Relaxed structures: Cu3Sn with Bi on 3 of 10 Sn sites

The cell and atoms relaxed within their starting symmetry. The learned potential PET-MAD chose the sites of any additives.

The crystal (Bi3Cu30Sn7), relaxed in r2SCAN:
{"group": "Amm2", "cell": {"a": 4.261, "b": 5.482, "c": 50.062}, "sites": [["Bi", "2a", 0, 0, 0.1655], ["Bi", "2a", 0, 0, 0.4637], ["Bi", "2b", 0.5, 0, 0.9348], ["Cu", "2a", 0, 0, 0.5701], ["Cu", "2a", 0, 0, 0.6739], ["Cu", "2a", 0, 0, 0.7708], ["Cu", "2a", 0, 0, 0.8658], ["Cu", "2a", 0, 0, 0.9791], ["Cu", "2b", 0.5, 0, 0.0338], ["Cu", "2b", 0.5, 0, 0.1252], ["Cu", "2b", 0.5, 0, 0.2306], ["Cu", "2b", 0.5, 0, 0.327], ["Cu", "2b", 0.5, 0, 0.4196], ["Cu", "4d", 0, 0.2381, 0.6149], ["Cu", "4d", 0, 0.2404, 0.0207], ["Cu", "4d", 0, 0.245, 0.3139], ["Cu", "4d", 0, 0.2463, 0.2175], ["Cu", "4d", 0, 0.2474, 0.4088], ["Cu", "4e", 0.5, 0.2339, 0.99], ["Cu", "4e", 0.5, 0.2347, 0.585], ["Cu", "4e", 0.5, 0.2365, 0.6882], ["Cu", "4e", 0.5, 0.2373, 0.8792], ["Cu", "4e", 0.5, 0.2481, 0.7835], ["Sn", "2a", 0, 0, 0.0692], ["Sn", "2a", 0, 0, 0.2658], ["Sn", "2a", 0, 0, 0.3622], ["Sn", "2b", 0.5, 0, 0.536], ["Sn", "2b", 0.5, 0, 0.637], ["Sn", "2b", 0.5, 0, 0.7358], ["Sn", "2b", 0.5, 0, 0.8309]]}
